Relaxed structures: Cmcm BaPdS2(010) on P63/mmc MoSe2(0001)

1 cell of BaPdS2(010) on 4 of MoSe2(0001), with [001] along [1-100]; the film is strained by +2.3% and −2.3% in the plane and +0.2% along its normal. The learned potential PET-MAD placed the film on the substrate, for up to three pairs of terminations. DFT then relaxed up to 6 Å on each side of the interface, with the rest of the substrate held and the rest of the film rigid, and the same atoms of each slab alone.

The interface (10 Ba, 16 Mo, 10 Pd, 20 S and 32 Se atoms), relaxed in r2SCAN+rVV10:
88
Lattice="0 5.733 0 -6.6199 0 0 0 0 64" pbc="T T F"
Se -4.96 0.955 6.858
Se -1.65 0.955 6.858
Se -6.615 3.822 6.858
Se -3.305 3.822 6.858
Mo -6.617 1.91 8.513
Mo -3.307 1.91 8.513
Mo -4.962 4.777 8.513
Mo -1.652 4.777 8.513
Se -4.962 0.954 10.162
Se -1.653 0.954 10.162
Se -6.617 3.821 10.162
Se -3.307 3.821 10.162
Se -3.31 1.911 13.447
Se 0 1.911 13.447
Se -4.965 4.777 13.447
Se -1.655 4.777 13.447
Mo -4.965 0.956 15.106
Mo -1.655 0.956 15.106
Mo -3.31 3.822 15.106
Mo 0 3.822 15.106
Se -3.31 1.911 16.765
Se 0 1.911 16.765
Se -4.965 4.777 16.765
Se -1.655 4.777 16.765
Se -4.965 0.956 20.01
Se -1.655 0.956 20.01
Se -3.31 3.822 20.01
Se 0 3.822 20.01
Mo -3.31 1.911 21.669
Mo 0 1.911 21.669
Mo -4.965 4.777 21.669
Mo -1.655 4.777 21.669
Se -4.965 0.956 23.328
Se -1.655 0.956 23.328
Se -3.31 3.822 23.328
Se 0 3.822 23.328
Se -6.603 1.887 26.595
Se -3.298 1.887 26.595
Se -4.951 4.761 26.578
Se -1.641 4.763 26.59
Mo -6.595 3.809 28.24
Mo -3.307 3.809 28.241
Mo -4.951 0.921 28.257
Mo -1.641 0.938 28.254
Se -6.595 1.894 29.903
Se -3.306 1.894 29.904
Se -4.951 4.753 29.925
Se -1.641 4.758 29.899
Ba -1.64 2.824 32.843
S -6.504 5.658 33.244
S -3.374 5.658 33.244
Pd -4.939 1.359 34.266
Pd -4.939 4.228 34.273
S -6.527 2.792 35.315
S -3.354 2.793 35.322
Ba -1.629 5.667 35.907
Ba -4.94 2.792 38.019
S -0.035 5.646 38.63
S -3.228 5.675 38.632
Pd -1.63 1.357 39.648
Pd -1.63 4.223 39.638
S -3.229 2.809 40.654
S -0.033 2.776 40.654
Ba -4.941 5.66 41.266
Ba -1.63 2.792 43.365
S -3.345 5.646 43.976
S -6.538 5.675 43.978
Pd -4.94 1.357 44.994
Pd -4.94 4.223 44.984
S -6.539 2.809 46
S -3.343 2.776 46
Ba -1.631 5.66 46.612
Ba -4.94 2.792 48.711
S -0.035 5.646 49.322
S -3.228 5.675 49.324
Pd -1.63 1.357 50.34
Pd -1.63 4.223 50.33
S -3.229 2.809 51.346
S -0.033 2.776 51.345
Ba -4.941 5.66 51.958
Ba -1.628 2.786 54.063
S -6.54 5.658 54.663
S -3.345 5.661 54.662
Pd -4.941 1.362 55.714
Pd -4.941 4.22 55.709
S -6.528 2.792 56.75
S -3.357 2.793 56.753
Ba -1.633 5.654 57.125

The strained slab of Cmcm BaPdS2(010) alone (10 Ba, 10 Pd and 20 S atoms), relaxed in r2SCAN+rVV10:
40
Lattice="0 5.733 0 -6.6199 0 0 0 0 38.4" pbc="T T F"
Ba -1.627 2.787 7.07
S -6.509 5.655 7.455
S -3.36 5.655 7.451
Pd -4.934 1.353 8.482
Pd -4.934 4.224 8.48
S -6.524 2.789 9.521
S -3.344 2.789 9.524
Ba -1.629 5.652 10.114
Ba -4.938 2.793 12.23
S -0.032 5.646 12.841
S -3.226 5.675 12.843
Pd -1.628 4.223 13.849
Pd -1.628 1.357 13.859
S -3.226 2.809 14.865
S -0.031 2.776 14.865
Ba -4.939 5.661 15.477
Ba -1.628 2.793 17.576
S -3.342 5.646 18.187
S -6.536 5.675 18.189
Pd -4.938 1.357 19.205
Pd -4.938 4.223 19.195
S -6.536 2.809 20.211
S -3.341 2.776 20.211
Ba -1.629 5.661 20.823
Ba -4.938 2.793 22.922
S -0.032 5.646 23.533
S -3.226 5.675 23.535
Pd -1.628 4.223 24.541
Pd -1.628 1.357 24.551
S -3.226 2.809 25.557
S -0.031 2.776 25.556
Ba -4.939 5.661 26.169
Ba -1.626 2.787 28.274
S -6.537 5.658 28.874
S -3.342 5.661 28.873
Pd -4.938 1.362 29.925
Pd -4.938 4.22 29.92
S -6.525 2.792 30.961
S -3.355 2.793 30.964
Ba -1.631 5.655 31.336
